Relaxed structures: Rh(111) on Sc2Si2O7(111) (thortveitite structure)

The metal film is strained to fit the substrate, and the learned potential PET-MAD placed it. DFT then relaxed the substrate's upper half and the film's two nearest planes, with the rest of the film rigid.

The substrate's slab alone (63 O, 18 Sc and 18 Si atoms), relaxed in r2SCAN+rVV10:
99
Lattice="-6.0973 7.5202 0 -9.9284 -7.5202 0 0 0 27.8533" pbc="T T F"
O -14.197 -0.496 5.5
O -8.855 -0.496 5.5
O -3.513 -0.496 5.5
O -9.697 -3.891 5.749
O -10.452 3.629 5.749
O -5.11 3.63 5.749
Sc -13.599 -2.607 6.073
Sc -8.257 -2.607 6.073
Sc -9.013 4.913 6.073
O -11.78 1.321 6.229
O -6.438 1.321 6.229
O -1.096 1.321 6.229
Si -13.056 0.264 6.412
Si -7.715 0.264 6.412
Si -2.373 0.265 6.412
O -12.245 -3.892 6.473
O -6.903 -3.892 6.473
O -7.659 3.629 6.473
Si -10.813 -4.553 6.692
O -12.153 -1.066 6.745
O -6.811 -1.066 6.745
O -1.47 -1.066 6.745
Si -11.568 2.968 6.692
Si -6.226 2.968 6.692
Sc -15.677 -0.371 7.118
Sc -10.335 -0.371 7.118
Sc -4.993 -0.371 7.118
O -14.065 0.955 7.489
O -8.723 0.955 7.489
O -3.381 0.955 7.489
O -9.237 -1.973 7.778
O -3.895 -1.973 7.778
O -4.65 5.547 7.778
O -10.326 -4.559 8.274
O -11.082 2.961 8.274
O -5.74 2.961 8.274
O -10.076 -7.245 9.023
O -10.831 0.275 9.023
O -5.489 0.275 9.023
Sc -8.679 -5.568 9.075
Sc -9.435 1.953 9.075
Sc -4.093 1.953 9.075
O -13.065 -3.622 9.331
O -7.723 -3.622 9.331
Si -13.957 -2.258 9.255
Si -8.615 -2.258 9.255
Si -3.273 -2.258 9.255
O -8.478 3.898 9.331
O -13.011 -1.025 9.672
O -7.669 -1.025 9.672
O -2.327 -1.025 9.672
Sc -11.256 -4.089 10.147
Sc -5.914 -4.089 10.147
Si -12.045 0.183 10.085
Si -6.703 0.183 10.085
Si -1.361 0.183 10.085
O -12.931 1.541 10.067
O -7.589 1.541 10.067
O -2.248 1.541 10.067
Sc -6.67 3.432 10.147
O -9.902 -2.406 10.261
O -4.56 -2.406 10.261
O -5.316 5.114 10.261
O -9.587 -5.084 11.008
O -10.342 2.437 11.008
O -5 2.437 11.008
O -11.423 -0.153 11.55
O -6.081 -0.153 11.55
O -0.739 -0.153 11.55
O -11.951 -3.129 11.809
O -6.61 -3.129 11.809
O -7.365 4.391 11.809
Sc -10.361 -1.79 12.193
Sc -5.019 -1.79 12.193
Sc -5.774 5.73 12.193
O -13.867 -1.104 12.511
O -8.525 -1.104 12.511
O -3.183 -1.104 12.511
Si -9.166 -5.109 12.614
Si -9.921 2.411 12.615
Si -4.579 2.411 12.615
O -7.78 -5.838 12.892
Si -12.968 -2.43 12.871
Si -7.626 -2.43 12.871
O -8.535 1.682 12.892
O -3.193 1.682 12.892
Si -8.382 5.09 12.871
O -8.913 -3.47 13.07
O -9.668 4.05 13.07
O -4.326 4.05 13.07
Sc -12.464 0.452 13.236
Sc -7.122 0.451 13.236
Sc -1.78 0.452 13.236
O -10.337 -5.708 13.53
O -11.093 1.812 13.53
O -5.751 1.812 13.53
O -11.846 -1.658 13.799
O -6.504 -1.658 13.799
O -7.259 5.862 13.799

The strained film alone (76 Rh atoms), relaxed in r2SCAN+rVV10:
76
Lattice="-6.0973 7.5202 0 -9.9284 -7.5202 0 0 0 27.8533" pbc="T T F"
Rh -11.031 -5.894 16.204
Rh -8.62 -4.707 16.204
Rh -6.208 -3.519 16.204
Rh -10.747 -3.124 16.204
Rh -3.797 -2.332 16.204
Rh -8.336 -1.936 16.204
Rh -12.874 -1.54 16.204
Rh -5.925 -0.749 16.204
Rh -10.463 -0.353 16.204
Rh -15.001 0.043 16.204
Rh -3.513 0.439 16.204
Rh -8.052 0.835 16.204
Rh -12.59 1.23 16.204
Rh -5.641 2.022 16.204
Rh -10.179 2.418 16.204
Rh -3.229 3.209 16.204
Rh -7.768 3.605 16.204
Rh -5.356 4.793 16.204
Rh -7.484 6.376 16.204
Rh -9.476 -6.025 18.347
Rh -7.065 -4.838 18.347
Rh -11.603 -4.442 18.347
Rh -9.192 -3.254 18.347
Rh -6.781 -2.067 18.347
Rh -11.319 -1.671 18.347
Rh -4.37 -0.88 18.347
Rh -8.908 -0.484 18.347
Rh -13.446 -0.088 18.347
Rh -1.959 0.308 18.347
Rh -6.497 0.704 18.347
Rh -11.035 1.099 18.347
Rh -4.086 1.891 18.347
Rh -8.624 2.287 18.347
Rh -6.213 3.474 18.347
Rh -10.751 3.87 18.347
Rh -3.802 4.662 18.347
Rh -8.34 5.057 18.347
Rh -5.929 6.245 18.347
Rh -10.058 -4.566 20.473
Rh -7.647 -3.378 20.473
Rh -12.185 -2.983 20.473
Rh -5.236 -2.191 20.473
Rh -9.774 -1.795 20.473
Rh -14.312 -1.399 20.473
Rh -2.825 -1.004 20.473
Rh -7.363 -0.608 20.473
Rh -11.901 -0.212 20.473
Rh -0.414 0.184 20.473
Rh -4.952 0.58 20.473
Rh -9.49 0.975 20.473
Rh -14.028 1.371 20.473
Rh -2.541 1.767 20.473
Rh -7.079 2.163 20.473
Rh -11.617 2.559 20.473
Rh -4.668 3.35 20.473
Rh -9.206 3.746 20.473
Rh -6.795 4.933 20.473
Rh -10.957 -5.885 22.66
Rh -8.546 -4.698 22.66
Rh -6.134 -3.51 22.66
Rh -10.673 -3.115 22.66
Rh -3.723 -2.323 22.66
Rh -8.262 -1.927 22.66
Rh -12.8 -1.531 22.66
Rh -5.85 -0.74 22.66
Rh -10.389 -0.344 22.66
Rh -14.927 0.052 22.66
Rh -3.439 0.448 22.66
Rh -7.978 0.844 22.66
Rh -12.516 1.239 22.66
Rh -5.566 2.031 22.66
Rh -10.105 2.427 22.66
Rh -3.155 3.218 22.66
Rh -7.694 3.614 22.66
Rh -5.282 4.801 22.66
Rh -7.41 6.385 22.66
